Relaxed surfaces of Ti3GeN (Cmcm)

Miller indices refer to the conventional cell with roughly a = 3.2 Å, b = 10.5 Å, c = 8.1 Å. A slab's termination, or an adsorbate's site, needn't be the most stable one. Unless it was free, the lattice is the bulk crystal's, which may come from another functional.

A (131) slab (10 Ge, 10 N and 30 Ti atoms), relaxed in r2SCAN with the first 20 atoms held:
50
Lattice="7.0651 0 0 2.1377 8.4005 0 0 0 25.4406" pbc="T T F"
Ti 0.563 1.702 10.942
Ti 8.095 7.623 10.871
N 5.579 1.255 11.103
Ge 2.61 3.347 11.129
Ge 3.621 7.562 11.078
Ti 3.531 0.807 11.264
Ti 5.201 3.287 11.335
Ti 7.628 4.836 11.854
N 5.579 5.128 12.229
Ti 3.531 5.419 12.605
Ti 5.957 6.968 13.123
Ti 5.49 1.047 13.194
Ge 8.548 6.908 13.329
N 3.442 0.6 13.355
Ge 7.538 2.693 13.381
Ti 1.393 0.153 13.516
Ti 3.064 2.633 13.587
Ti 5.49 4.182 14.105
N 3.442 4.473 14.481
Ti 1.393 4.765 14.857
Ti 4.544 6.159 7.56
N 2.731 6.617 7.814
Ti 7.881 6.794 8.222
Ge 5.765 8.355 8.329
Ge 4.792 3.915 8.721
N 0.612 1.94 8.799
Ti 2.606 2.369 8.793
Ti 3.189 8.349 8.764
Ti 5.69 1.426 9.046
Ti 7.318 3.916 9.175
Ti 2.739 5.449 9.576
N 7.7 5.78 9.967
Ti 5.649 6.114 10.267
Ti 3.807 6.294 15.383
Ti 3.342 0.396 15.5
Ge 6.402 6.247 15.545
Ge 5.375 2.083 15.61
N 3.425 8.344 15.582
Ti 8.434 7.934 15.706
Ti 0.935 2.013 15.97
Ti 3.328 3.486 16.435
N 1.292 3.88 16.733
Ti 6.349 4.172 17.013
Ti 1.662 5.707 17.513
Ti 3.29 8.014 17.598
Ti 5.61 1.178 17.895
Ti 6.271 7.209 17.869
N 8.308 7.668 17.896
Ge 4.204 5.51 17.992
Ge 3.054 1.234 18.068

A (150) slab (12 Ge, 12 N and 36 Ti atoms), relaxed in r2SCAN with the first 24 atoms held:
60
Lattice="8.0666 0 0 0 9.4968 0 0 0 25.1252" pbc="T T F"
Ge 2.017 3.668 10.797
Ti 6.05 9.338 10.839
Ti 0.385 1.614 11.031
Ti 3.649 1.614 11.031
N 0 9.057 11.266
N 4.033 9.057 11.266
Ti 4.418 7.003 11.501
Ti 7.682 7.003 11.501
Ge 6.05 4.949 11.735
Ti 2.017 8.776 11.693
Ge 2.017 6.318 12.542
Ti 6.05 2.492 12.584
Ti 0.385 4.265 12.776
Ti 3.649 4.265 12.776
N 0 2.211 13.011
N 4.033 2.211 13.011
Ti 4.418 0.156 13.246
Ti 7.682 0.156 13.246
Ti 2.017 1.929 13.438
Ge 6.05 7.6 13.48
Ti 6.05 5.142 14.328
Ge 2.017 8.969 14.286
Ti 0.385 6.915 14.52
Ti 3.649 6.915 14.52
N 0.035 3.785 7.744
N 3.999 3.785 7.744
Ti 6.05 4.074 7.655
Ti 0.445 5.73 7.665
Ti 3.588 5.73 7.665
Ti 4.467 1.813 8.126
Ti 7.633 1.813 8.126
Ge 6.05 9.067 8.105
Ti 2.017 3.504 8.288
Ge 2.017 0.926 8.671
Ti 6.05 6.654 9.118
Ti 0.415 8.472 9.323
Ti 3.619 8.472 9.323
N 0.008 6.446 9.527
N 4.026 6.446 9.527
Ti 4.391 4.387 9.84
Ti 7.709 4.387 9.84
Ge 6.05 2.327 10.016
Ti 2.017 6.124 9.967
N 0.003 4.839 14.742
N 4.03 4.839 14.742
Ti 4.41 2.787 14.989
Ti 7.69 2.787 14.989
Ti 2.017 4.609 15.08
Ge 6.05 0.8 15.627
Ti 6.05 7.713 16.028
Ge 2.017 2.143 16.207
Ti 0.463 9.384 16.221
Ti 3.57 9.384 16.221
N 4.052 7.42 16.574
N 8.048 7.42 16.574
Ti 4.395 5.398 16.674
Ti 7.705 5.398 16.674
Ti 2.017 7.058 16.848
Ge 6.05 3.442 16.897
Ge 2.017 4.602 17.641
